Relaxed crystal structures

Sr11PbV24O72 (Pm), relaxed in r2SCAN:
{"group": "Pm", "cell": {"a": 9.697, "b": 10.931, "c": 12.728, "beta": 90.06}, "sites": [["Sr", "1a", 0, 0, 0], ["Sr", "1a", 0.4993, 0, 0.735], ["Sr", "1b", 0.733, 0.5, 0.2349], ["Sr", "2c", 0.2325, 0.1675, 0.4998], ["Sr", "2c", 0.5001, 0.3333, 0.7354], ["Sr", "2c", 0.7326, 0.1665, 0.2349], ["Sr", "2c", 0.9996, 0.3332, 0.0001], ["Pb", "1b", 0.2346, 0.5, 0.5002], ["V", "1a", 0.1086, 0, 0.7107], ["V", "1a", 0.3689, 0, 0.2493], ["V", "1a", 0.6087, 0, 0.024], ["V", "1a", 0.8687, 0, 0.4851], ["V", "1b", 0.1235, 0.5, 0.2105], ["V", "1b", 0.3635, 0.5, 0.985], ["V", "1b", 0.624, 0.5, 0.5239], ["V", "1b", 0.863, 0.5, 0.7508], ["V", "2c", 0.1079, 0.3333, 0.7114], ["V", "2c", 0.1236, 0.1667, 0.2106], ["V", "2c", 0.3633, 0.1667, 0.9851], ["V", "2c", 0.3694, 0.333, 0.2487], ["V", "2c", 0.6088, 0.3333, 0.0244], ["V", "2c", 0.6233, 0.1665, 0.524], ["V", "2c", 0.8631, 0.1665, 0.7502], ["V", "2c", 0.8682, 0.3333, 0.485], ["O", "1a", 0.0372, 0, 0.5093], ["O", "1a", 0.1477, 0, 0.8331], ["O", "1a", 0.1738, 0, 0.1866], ["O", "1a", 0.2584, 0, 0.6424], ["O", "1a", 0.3403, 0, 0.3766], ["O", "1a", 0.3996, 0, 0.0214], ["O", "1a", 0.5375, 0, 0.2255], ["O", "1a", 0.6472, 0, 0.9015], ["O", "1a", 0.6737, 0, 0.5481], ["O", "1a", 0.7588, 0, 0.0922], ["O", "1a", 0.8405, 0, 0.3577], ["O", "1a", 0.8994, 0, 0.7134], ["O", "1b", 0.0568, 0.5, 0.6885], ["O", "1b", 0.0827, 0.5, 0.3326], ["O", "1b", 0.195, 0.5, 0.009], ["O", "1b", 0.3327, 0.5, 0.2137], ["O", "1b", 0.3916, 0.5, 0.8576], ["O", "1b", 0.4742, 0.5, 0.5928], ["O", "1b", 0.5581, 0.5, 0.0481], ["O", "1b", 0.5844, 0.5, 0.4016], ["O", "1b", 0.6947, 0.5, 0.7258], ["O", "1b", 0.8325, 0.5, 0.5211], ["O", "1b", 0.8908, 0.5, 0.8783], ["O", "1b", 0.9737, 0.5, 0.1419], ["O", "2c", 0.0367, 0.3327, 0.5104], ["O", "2c", 0.0577, 0.1667, 0.6871], ["O", "2c", 0.0851, 0.1668, 0.3332], ["O", "2c", 0.1469, 0.3328, 0.8338], ["O", "2c", 0.1742, 0.3333, 0.1866], ["O", "2c", 0.1948, 0.1666, 0.009], ["O", "2c", 0.2586, 0.3337, 0.6435], ["O", "2c", 0.3327, 0.1664, 0.2122], ["O", "2c", 0.3427, 0.3311, 0.3762], ["O", "2c", 0.3916, 0.1668, 0.8577], ["O", "2c", 0.3995, 0.3333, 0.0215], ["O", "2c", 0.4734, 0.167, 0.5922], ["O", "2c", 0.5379, 0.3332, 0.2243], ["O", "2c", 0.5581, 0.1666, 0.0481], ["O", "2c", 0.5847, 0.1666, 0.4015], ["O", "2c", 0.6474, 0.3332, 0.9019], ["O", "2c", 0.6744, 0.3333, 0.5479], ["O", "2c", 0.6947, 0.1665, 0.7258], ["O", "2c", 0.759, 0.3333, 0.0923], ["O", "2c", 0.8323, 0.1665, 0.5215], ["O", "2c", 0.8406, 0.333, 0.3576], ["O", "2c", 0.8914, 0.1662, 0.8776], ["O", "2c", 0.8991, 0.3332, 0.7144], ["O", "2c", 0.9735, 0.1667, 0.1426]]}

Sr11GeV24O72 (Pm), relaxed in r2SCAN:
{"group": "Pm", "cell": {"a": 9.726, "b": 10.907, "c": 12.712, "beta": 90.23}, "sites": [["Sr", "1a", 0, 0, 0], ["Sr", "1a", 0.4939, 0, 0.7353], ["Sr", "1b", 0.7374, 0.5, 0.2352], ["Sr", "2c", 0.2309, 0.1735, 0.4955], ["Sr", "2c", 0.5001, 0.3329, 0.7399], ["Sr", "2c", 0.7305, 0.166, 0.2356], ["Sr", "2c", 0.9983, 0.3337, 0.0018], ["Ge", "1b", 0.282, 0.5, 0.5407], ["V", "1a", 0.1089, 0, 0.7057], ["V", "1a", 0.3673, 0, 0.247], ["V", "1a", 0.6067, 0, 0.0242], ["V", "1a", 0.8651, 0, 0.49], ["V", "1b", 0.1212, 0.5, 0.2144], ["V", "1b", 0.3614, 0.5, 0.9841], ["V", "1b", 0.6258, 0.5, 0.5244], ["V", "1b", 0.8575, 0.5, 0.7515], ["V", "2c", 0.1, 0.3348, 0.7068], ["V", "2c", 0.1222, 0.1668, 0.2102], ["V", "2c", 0.3607, 0.167, 0.9847], ["V", "2c", 0.37, 0.3329, 0.2466], ["V", "2c", 0.6075, 0.3333, 0.0265], ["V", "2c", 0.6179, 0.1661, 0.5261], ["V", "2c", 0.8598, 0.1651, 0.7477], ["V", "2c", 0.865, 0.3319, 0.4873], ["O", "1a", 0.0337, 0, 0.511], ["O", "1a", 0.1465, 0, 0.8285], ["O", "1a", 0.1717, 0, 0.1841], ["O", "1a", 0.2581, 0, 0.6384], ["O", "1a", 0.3374, 0, 0.3744], ["O", "1a", 0.3966, 0, 0.02], ["O", "1a", 0.5362, 0, 0.2247], ["O", "1a", 0.6438, 0, 0.9012], ["O", "1a", 0.6636, 0, 0.5519], ["O", "1a", 0.7573, 0, 0.0914], ["O", "1a", 0.8349, 0, 0.3628], ["O", "1a", 0.8991, 0, 0.708], ["O", "1b", 0.0422, 0.5, 0.6871], ["O", "1b", 0.0748, 0.5, 0.3334], ["O", "1b", 0.1934, 0.5, 0.0043], ["O", "1b", 0.3301, 0.5, 0.2141], ["O", "1b", 0.391, 0.5, 0.8564], ["O", "1b", 0.4681, 0.5, 0.5938], ["O", "1b", 0.5569, 0.5, 0.0482], ["O", "1b", 0.5851, 0.5, 0.4032], ["O", "1b", 0.6895, 0.5, 0.724], ["O", "1b", 0.8287, 0.5, 0.5207], ["O", "1b", 0.8857, 0.5, 0.8787], ["O", "1b", 0.9732, 0.5, 0.1411], ["O", "2c", 0.0299, 0.3263, 0.5149], ["O", "2c", 0.0618, 0.1693, 0.6836], ["O", "2c", 0.0833, 0.1646, 0.3328], ["O", "2c", 0.1397, 0.3352, 0.8289], ["O", "2c", 0.1721, 0.3326, 0.1874], ["O", "2c", 0.1923, 0.1676, 0.0055], ["O", "2c", 0.2556, 0.3585, 0.64], ["O", "2c", 0.3309, 0.1652, 0.2076], ["O", "2c", 0.35, 0.3248, 0.3728], ["O", "2c", 0.3894, 0.1677, 0.8569], ["O", "2c", 0.397, 0.3336, 0.0209], ["O", "2c", 0.4678, 0.1725, 0.594], ["O", "2c", 0.5388, 0.3334, 0.2202], ["O", "2c", 0.556, 0.1664, 0.0481], ["O", "2c", 0.5817, 0.166, 0.4032], ["O", "2c", 0.6459, 0.333, 0.9036], ["O", "2c", 0.6701, 0.3345, 0.5501], ["O", "2c", 0.6912, 0.1647, 0.7284], ["O", "2c", 0.7587, 0.3327, 0.0928], ["O", "2c", 0.8257, 0.1652, 0.5279], ["O", "2c", 0.8381, 0.3288, 0.3593], ["O", "2c", 0.8921, 0.1638, 0.8744], ["O", "2c", 0.8937, 0.3321, 0.7143], ["O", "2c", 0.9722, 0.1663, 0.1416]]}

Sr11ZnV24O72 (Pm), relaxed in r2SCAN:
{"group": "Pm", "cell": {"a": 9.746, "b": 10.901, "c": 12.588, "beta": 90.21}, "sites": [["Sr", "1a", 0, 0, 0], ["Sr", "1a", 0.4967, 0, 0.2648], ["Sr", "1b", 0.7368, 0.5, 0.7639], ["Sr", "2c", 0.001, 0.333, 0.0018], ["Sr", "2c", 0.2314, 0.1743, 0.501], ["Sr", "2c", 0.4959, 0.3347, 0.2632], ["Sr", "2c", 0.7302, 0.1664, 0.7621], ["Zn", "1b", 0.3009, 0.5, 0.4877], ["V", "1a", 0.1093, 0, 0.2939], ["V", "1a", 0.3662, 0, 0.739], ["V", "1a", 0.6062, 0, 0.9735], ["V", "1a", 0.866, 0, 0.511], ["V", "1b", 0.1183, 0.5, 0.7831], ["V", "1b", 0.362, 0.5, 0.0138], ["V", "1b", 0.6283, 0.5, 0.4742], ["V", "1b", 0.8589, 0.5, 0.2486], ["V", "2c", 0.1046, 0.3376, 0.3003], ["V", "2c", 0.1215, 0.167, 0.7841], ["V", "2c", 0.3632, 0.1669, 0.0146], ["V", "2c", 0.3642, 0.3387, 0.7376], ["V", "2c", 0.6071, 0.3336, 0.9747], ["V", "2c", 0.6183, 0.1666, 0.4731], ["V", "2c", 0.8621, 0.1662, 0.2524], ["V", "2c", 0.8649, 0.3322, 0.5131], ["O", "1a", 0.0337, 0, 0.4908], ["O", "1a", 0.1456, 0, 0.1694], ["O", "1a", 0.179, 0, 0.8077], ["O", "1a", 0.2594, 0, 0.361], ["O", "1a", 0.3432, 0, 0.6098], ["O", "1a", 0.3981, 0, 0.9785], ["O", "1a", 0.532, 0, 0.7702], ["O", "1a", 0.6451, 0, 0.0971], ["O", "1a", 0.6628, 0, 0.4489], ["O", "1a", 0.7557, 0, 0.9054], ["O", "1a", 0.8346, 0, 0.6396], ["O", "1a", 0.9002, 0, 0.292], ["O", "1b", 0.0413, 0.5, 0.3156], ["O", "1b", 0.0747, 0.5, 0.6616], ["O", "1b", 0.194, 0.5, 0.9927], ["O", "1b", 0.3268, 0.5, 0.7845], ["O", "1b", 0.392, 0.5, 0.1424], ["O", "1b", 0.4744, 0.5, 0.4068], ["O", "1b", 0.5578, 0.5, 0.9497], ["O", "1b", 0.5915, 0.5, 0.5975], ["O", "1b", 0.691, 0.5, 0.2747], ["O", "1b", 0.8313, 0.5, 0.4778], ["O", "1b", 0.8881, 0.5, 0.1199], ["O", "1b", 0.9725, 0.5, 0.8573], ["O", "2c", 0.0291, 0.3261, 0.4872], ["O", "2c", 0.0624, 0.1686, 0.3186], ["O", "2c", 0.0757, 0.1647, 0.6619], ["O", "2c", 0.1487, 0.3366, 0.1772], ["O", "2c", 0.173, 0.333, 0.8061], ["O", "2c", 0.1962, 0.1679, 0.9876], ["O", "2c", 0.2521, 0.3593, 0.3735], ["O", "2c", 0.3293, 0.1702, 0.7664], ["O", "2c", 0.336, 0.36, 0.6072], ["O", "2c", 0.3892, 0.1672, 0.1437], ["O", "2c", 0.3992, 0.3337, 0.9782], ["O", "2c", 0.4689, 0.1722, 0.4035], ["O", "2c", 0.5298, 0.3382, 0.7661], ["O", "2c", 0.5543, 0.1669, 0.9486], ["O", "2c", 0.5787, 0.1695, 0.5966], ["O", "2c", 0.647, 0.3324, 0.0982], ["O", "2c", 0.672, 0.3332, 0.4484], ["O", "2c", 0.6937, 0.1648, 0.2711], ["O", "2c", 0.7557, 0.3314, 0.9055], ["O", "2c", 0.8257, 0.1646, 0.4734], ["O", "2c", 0.8378, 0.33, 0.6424], ["O", "2c", 0.8942, 0.1646, 0.124], ["O", "2c", 0.8953, 0.3322, 0.2864], ["O", "2c", 0.9749, 0.1655, 0.8563]]}

RaSr11V24O72 (Pm), relaxed in r2SCAN:
{"group": "Pm", "cell": {"a": 9.707, "b": 10.956, "c": 12.819, "beta": 90.2}, "sites": [["Ra", "1a", 0, 0, 0], ["Sr", "1a", 0.4868, 0, 0.254], ["Sr", "1b", 0.2545, 0.5, 0.7551], ["Sr", "1b", 0.7543, 0.5, 0.4901], ["Sr", "2c", 0.2577, 0.1684, 0.7516], ["Sr", "2c", 0.4858, 0.334, 0.2566], ["Sr", "2c", 0.7537, 0.1672, 0.4909], ["Sr", "2c", 0.9843, 0.337, 0.9901], ["V", "1a", 0.1202, 0, 0.506], ["V", "1a", 0.3816, 0, 0.9633], ["V", "1a", 0.6221, 0, 0.7368], ["V", "1a", 0.8745, 0, 0.2839], ["V", "1b", 0.1223, 0.5, 0.2467], ["V", "1b", 0.3634, 0.5, 0.4665], ["V", "1b", 0.6219, 0.5, 0.0076], ["V", "1b", 0.8628, 0.5, 0.7769], ["V", "2c", 0.1179, 0.3335, 0.504], ["V", "2c", 0.1231, 0.17, 0.246], ["V", "2c", 0.3636, 0.1669, 0.4649], ["V", "2c", 0.3781, 0.334, 0.9668], ["V", "2c", 0.6189, 0.3333, 0.7377], ["V", "2c", 0.6214, 0.1681, 0.0079], ["V", "2c", 0.8648, 0.1675, 0.7757], ["V", "2c", 0.8773, 0.3337, 0.2825], ["O", "1a", 0.0844, 0, 0.2667], ["O", "1a", 0.1476, 0, 0.6328], ["O", "1a", 0.2387, 0, 0.8873], ["O", "1a", 0.3113, 0, 0.4421], ["O", "1a", 0.3293, 0, 0.0826], ["O", "1a", 0.4547, 0, 0.7613], ["O", "1a", 0.588, 0, 0.9732], ["O", "1a", 0.6488, 0, 0.6101], ["O", "1a", 0.7275, 0, 0.3545], ["O", "1a", 0.8167, 0, 0.8007], ["O", "1a", 0.8224, 0, 0.1652], ["O", "1a", 0.9525, 0, 0.4794], ["O", "1b", 0.0113, 0.5, 0.8474], ["O", "1b", 0.0913, 0.5, 0.1205], ["O", "1b", 0.1542, 0.5, 0.4676], ["O", "1b", 0.2917, 0.5, 0.267], ["O", "1b", 0.4011, 0.5, 0.5884], ["O", "1b", 0.4283, 0.5, 0.9426], ["O", "1b", 0.5134, 0.5, 0.3993], ["O", "1b", 0.5942, 0.5, 0.1341], ["O", "1b", 0.6548, 0.5, 0.7734], ["O", "1b", 0.7902, 0.5, 0.983], ["O", "1b", 0.904, 0.5, 0.656], ["O", "1b", 0.9253, 0.5, 0.3071], ["O", "2c", 0.0143, 0.1745, 0.8432], ["O", "2c", 0.0867, 0.335, 0.287], ["O", "2c", 0.0989, 0.1864, 0.1204], ["O", "2c", 0.1484, 0.3343, 0.6303], ["O", "2c", 0.1543, 0.1667, 0.4685], ["O", "2c", 0.2289, 0.3333, 0.8979], ["O", "2c", 0.2919, 0.167, 0.2694], ["O", "2c", 0.3137, 0.3334, 0.4424], ["O", "2c", 0.3395, 0.3341, 0.0884], ["O", "2c", 0.4034, 0.1664, 0.5866], ["O", "2c", 0.431, 0.167, 0.9423], ["O", "2c", 0.451, 0.3333, 0.7637], ["O", "2c", 0.5131, 0.1657, 0.3972], ["O", "2c", 0.5854, 0.3345, 0.971], ["O", "2c", 0.5924, 0.1689, 0.1344], ["O", "2c", 0.6453, 0.3339, 0.611], ["O", "2c", 0.6568, 0.1666, 0.7729], ["O", "2c", 0.7265, 0.3327, 0.3484], ["O", "2c", 0.7887, 0.1733, 0.9829], ["O", "2c", 0.8112, 0.3341, 0.8007], ["O", "2c", 0.8415, 0.334, 0.1602], ["O", "2c", 0.9038, 0.1673, 0.6543], ["O", "2c", 0.9278, 0.1664, 0.3061], ["O", "2c", 0.9489, 0.3335, 0.4824]]}

Sr11SnV24O72 (Pm), relaxed in r2SCAN:
{"group": "Pm", "cell": {"a": 9.709, "b": 10.929, "c": 12.711, "beta": 90.21}, "sites": [["Sr", "1a", 0, 0, 0], ["Sr", "1a", 0.497, 0, 0.7344], ["Sr", "1b", 0.7365, 0.5, 0.2346], ["Sr", "2c", 0.2305, 0.169, 0.4979], ["Sr", "2c", 0.4999, 0.333, 0.7367], ["Sr", "2c", 0.7315, 0.1663, 0.235], ["Sr", "2c", 0.9992, 0.3335, 0.0005], ["Sn", "1b", 0.2623, 0.5, 0.5179], ["V", "1a", 0.1082, 0, 0.7085], ["V", "1a", 0.368, 0, 0.2491], ["V", "1a", 0.6076, 0, 0.0237], ["V", "1a", 0.8663, 0, 0.4876], ["V", "1b", 0.1217, 0.5, 0.2129], ["V", "1b", 0.3628, 0.5, 0.9832], ["V", "1b", 0.6257, 0.5, 0.5236], ["V", "1b", 0.8603, 0.5, 0.7499], ["V", "2c", 0.1037, 0.3338, 0.7085], ["V", "2c", 0.123, 0.1667, 0.2106], ["V", "2c", 0.3624, 0.1668, 0.9839], ["V", "2c", 0.3693, 0.3331, 0.2497], ["V", "2c", 0.608, 0.3334, 0.0247], ["V", "2c", 0.6205, 0.1663, 0.5246], ["V", "2c", 0.8614, 0.1658, 0.7486], ["V", "2c", 0.8667, 0.3325, 0.4861], ["O", "1a", 0.0349, 0, 0.5105], ["O", "1a", 0.1464, 0, 0.8313], ["O", "1a", 0.1735, 0, 0.1853], ["O", "1a", 0.2579, 0, 0.641], ["O", "1a", 0.3393, 0, 0.3766], ["O", "1a", 0.3982, 0, 0.0198], ["O", "1a", 0.5366, 0, 0.2252], ["O", "1a", 0.6458, 0, 0.9011], ["O", "1a", 0.6683, 0, 0.5498], ["O", "1a", 0.7578, 0, 0.0918], ["O", "1a", 0.8373, 0, 0.3601], ["O", "1a", 0.8986, 0, 0.7108], ["O", "1b", 0.0503, 0.5, 0.6869], ["O", "1b", 0.0753, 0.5, 0.3325], ["O", "1b", 0.1949, 0.5, 0.0057], ["O", "1b", 0.3307, 0.5, 0.2159], ["O", "1b", 0.3914, 0.5, 0.8554], ["O", "1b", 0.4702, 0.5, 0.591], ["O", "1b", 0.5575, 0.5, 0.0476], ["O", "1b", 0.5861, 0.5, 0.4016], ["O", "1b", 0.6918, 0.5, 0.7237], ["O", "1b", 0.831, 0.5, 0.521], ["O", "1b", 0.8883, 0.5, 0.8773], ["O", "1b", 0.9738, 0.5, 0.14], ["O", "2c", 0.0331, 0.3284, 0.5125], ["O", "2c", 0.0589, 0.1677, 0.6854], ["O", "2c", 0.0834, 0.1651, 0.333], ["O", "2c", 0.1439, 0.3341, 0.8306], ["O", "2c", 0.1735, 0.3329, 0.1879], ["O", "2c", 0.1941, 0.1674, 0.0071], ["O", "2c", 0.2567, 0.3441, 0.6399], ["O", "2c", 0.3318, 0.1661, 0.2118], ["O", "2c", 0.347, 0.3286, 0.3773], ["O", "2c", 0.3902, 0.1671, 0.8562], ["O", "2c", 0.3986, 0.3335, 0.0198], ["O", "2c", 0.4704, 0.1696, 0.5925], ["O", "2c", 0.5374, 0.3338, 0.2231], ["O", "2c", 0.5568, 0.1666, 0.0477], ["O", "2c", 0.5832, 0.1663, 0.4018], ["O", "2c", 0.647, 0.3332, 0.902], ["O", "2c", 0.6719, 0.334, 0.5487], ["O", "2c", 0.6927, 0.1659, 0.7267], ["O", "2c", 0.7585, 0.3328, 0.0924], ["O", "2c", 0.8285, 0.1657, 0.5247], ["O", "2c", 0.8392, 0.3306, 0.3582], ["O", "2c", 0.8917, 0.1654, 0.8758], ["O", "2c", 0.8963, 0.3327, 0.7135], ["O", "2c", 0.9733, 0.1665, 0.1416]]}

Sr11CaV24O72 (Pm), relaxed in r2SCAN:
{"group": "Pm", "cell": {"a": 9.683, "b": 10.924, "c": 12.655, "beta": 90.06}, "sites": [["Sr", "1a", 0, 0, 0], ["Sr", "1a", 0.5, 0, 0.2645], ["Sr", "1b", 0.2329, 0.5, 0.4995], ["Sr", "2c", 0.2333, 0.167, 0.5008], ["Sr", "2c", 0.5006, 0.3336, 0.2647], ["Sr", "2c", 0.7335, 0.1689, 0.7648], ["Sr", "2c", 0.9976, 0.3342, 0.9985], ["Ca", "1b", 0.7307, 0.5, 0.7668], ["V", "1a", 0.1091, 0, 0.2896], ["V", "1a", 0.3696, 0, 0.7515], ["V", "1a", 0.6097, 0, 0.9739], ["V", "1a", 0.8692, 0, 0.5177], ["V", "1b", 0.1216, 0.5, 0.7882], ["V", "1b", 0.3615, 0.5, 0.0133], ["V", "1b", 0.6248, 0.5, 0.479], ["V", "1b", 0.863, 0.5, 0.2504], ["V", "2c", 0.109, 0.3334, 0.2886], ["V", "2c", 0.1236, 0.167, 0.7898], ["V", "2c", 0.3636, 0.1667, 0.013], ["V", "2c", 0.3699, 0.3343, 0.7513], ["V", "2c", 0.6083, 0.3344, 0.973], ["V", "2c", 0.6236, 0.1668, 0.4772], ["V", "2c", 0.8638, 0.1667, 0.2496], ["V", "2c", 0.8688, 0.3347, 0.5181], ["O", "1a", 0.0374, 0, 0.4914], ["O", "1a", 0.1488, 0, 0.1666], ["O", "1a", 0.1744, 0, 0.8138], ["O", "1a", 0.2593, 0, 0.3582], ["O", "1a", 0.3409, 0, 0.6234], ["O", "1a", 0.4, 0, 0.9761], ["O", "1a", 0.5385, 0, 0.7752], ["O", "1a", 0.6473, 0, 0.0974], ["O", "1a", 0.6755, 0, 0.4534], ["O", "1a", 0.7605, 0, 0.9068], ["O", "1a", 0.8425, 0, 0.646], ["O", "1a", 0.8998, 0, 0.2859], ["O", "1b", 0.0589, 0.5, 0.3133], ["O", "1b", 0.0877, 0.5, 0.6644], ["O", "1b", 0.1923, 0.5, 0.989], ["O", "1b", 0.332, 0.5, 0.7883], ["O", "1b", 0.3904, 0.5, 0.1414], ["O", "1b", 0.474, 0.5, 0.4111], ["O", "1b", 0.5548, 0.5, 0.9509], ["O", "1b", 0.5917, 0.5, 0.6034], ["O", "1b", 0.6941, 0.5, 0.2739], ["O", "1b", 0.8334, 0.5, 0.4772], ["O", "1b", 0.8913, 0.5, 0.1224], ["O", "1b", 0.9685, 0.5, 0.8526], ["O", "2c", 0.0372, 0.3336, 0.4929], ["O", "2c", 0.058, 0.1667, 0.3135], ["O", "2c", 0.0847, 0.1668, 0.6666], ["O", "2c", 0.1475, 0.3331, 0.1655], ["O", "2c", 0.173, 0.3335, 0.8134], ["O", "2c", 0.1946, 0.1665, 0.9901], ["O", "2c", 0.2593, 0.333, 0.3571], ["O", "2c", 0.3339, 0.1673, 0.7877], ["O", "2c", 0.3417, 0.3344, 0.6232], ["O", "2c", 0.3929, 0.1668, 0.141], ["O", "2c", 0.3984, 0.3332, 0.9764], ["O", "2c", 0.4742, 0.1667, 0.4076], ["O", "2c", 0.5391, 0.3379, 0.7748], ["O", "2c", 0.56, 0.1674, 0.9495], ["O", "2c", 0.5825, 0.1668, 0.6], ["O", "2c", 0.6481, 0.3338, 0.0962], ["O", "2c", 0.6747, 0.3334, 0.4537], ["O", "2c", 0.6954, 0.1669, 0.2749], ["O", "2c", 0.7581, 0.3401, 0.9036], ["O", "2c", 0.8327, 0.1674, 0.4834], ["O", "2c", 0.8393, 0.3412, 0.6463], ["O", "2c", 0.8911, 0.1671, 0.1214], ["O", "2c", 0.8998, 0.3334, 0.2863], ["O", "2c", 0.9729, 0.167, 0.8577]]}

BaSr11V24O72 (Pm), relaxed in r2SCAN:
{"group": "Pm", "cell": {"a": 9.702, "b": 10.948, "c": 12.781, "beta": 90.13}, "sites": [["Ba", "1a", 0, 0, 0], ["Sr", "1a", 0.4919, 0, 0.2588], ["Sr", "1b", 0.2595, 0.5, 0.7596], ["Sr", "1b", 0.7595, 0.5, 0.4945], ["Sr", "2c", 0.2619, 0.1678, 0.7573], ["Sr", "2c", 0.4915, 0.3338, 0.2607], ["Sr", "2c", 0.759, 0.167, 0.4949], ["Sr", "2c", 0.9906, 0.3358, 0.9947], ["V", "1a", 0.1245, 0, 0.5101], ["V", "1a", 0.3855, 0, 0.9689], ["V", "1a", 0.6259, 0, 0.7424], ["V", "1a", 0.8812, 0, 0.287], ["V", "1b", 0.1279, 0.5, 0.2489], ["V", "1b", 0.3686, 0.5, 0.4709], ["V", "1b", 0.6275, 0.5, 0.0113], ["V", "1b", 0.8681, 0.5, 0.7821], ["V", "2c", 0.1232, 0.3334, 0.5089], ["V", "2c", 0.1285, 0.1688, 0.2487], ["V", "2c", 0.3687, 0.1668, 0.4697], ["V", "2c", 0.3832, 0.3338, 0.9712], ["V", "2c", 0.6237, 0.3333, 0.7429], ["V", "2c", 0.6272, 0.1677, 0.0114], ["V", "2c", 0.8695, 0.1673, 0.7812], ["V", "2c", 0.8828, 0.3336, 0.2859], ["O", "1a", 0.091, 0, 0.2761], ["O", "1a", 0.1522, 0, 0.6371], ["O", "1a", 0.2403, 0, 0.8952], ["O", "1a", 0.317, 0, 0.4466], ["O", "1a", 0.3377, 0, 0.0894], ["O", "1a", 0.4582, 0, 0.7668], ["O", "1a", 0.5928, 0, 0.9761], ["O", "1a", 0.6531, 0, 0.6154], ["O", "1a", 0.7328, 0, 0.3564], ["O", "1a", 0.8209, 0, 0.8062], ["O", "1a", 0.8342, 0, 0.1668], ["O", "1a", 0.9565, 0, 0.4844], ["O", "1b", 0.0171, 0.5, 0.8518], ["O", "1b", 0.0979, 0.5, 0.1222], ["O", "1b", 0.1594, 0.5, 0.4726], ["O", "1b", 0.297, 0.5, 0.2706], ["O", "1b", 0.4067, 0.5, 0.5931], ["O", "1b", 0.4336, 0.5, 0.947], ["O", "1b", 0.5186, 0.5, 0.4033], ["O", "1b", 0.5998, 0.5, 0.1382], ["O", "1b", 0.6597, 0.5, 0.7788], ["O", "1b", 0.7959, 0.5, 0.9867], ["O", "1b", 0.9086, 0.5, 0.6606], ["O", "1b", 0.9317, 0.5, 0.3103], ["O", "2c", 0.0193, 0.1725, 0.8488], ["O", "2c", 0.0921, 0.3344, 0.2879], ["O", "2c", 0.1028, 0.1793, 0.1223], ["O", "2c", 0.1527, 0.3339, 0.6357], ["O", "2c", 0.1594, 0.1667, 0.4731], ["O", "2c", 0.2338, 0.3334, 0.9024], ["O", "2c", 0.2972, 0.167, 0.2723], ["O", "2c", 0.3185, 0.3334, 0.4468], ["O", "2c", 0.3444, 0.3338, 0.093], ["O", "2c", 0.4082, 0.1664, 0.5917], ["O", "2c", 0.4354, 0.1669, 0.9468], ["O", "2c", 0.4556, 0.3333, 0.7685], ["O", "2c", 0.5184, 0.166, 0.4019], ["O", "2c", 0.5911, 0.3341, 0.9748], ["O", "2c", 0.5987, 0.1681, 0.1383], ["O", "2c", 0.6506, 0.3336, 0.6159], ["O", "2c", 0.6611, 0.1666, 0.7786], ["O", "2c", 0.7322, 0.333, 0.3525], ["O", "2c", 0.7949, 0.1714, 0.9864], ["O", "2c", 0.8167, 0.3339, 0.8059], ["O", "2c", 0.8461, 0.3337, 0.1635], ["O", "2c", 0.9084, 0.1671, 0.6594], ["O", "2c", 0.9333, 0.1666, 0.3098], ["O", "2c", 0.9543, 0.3335, 0.4863]]}
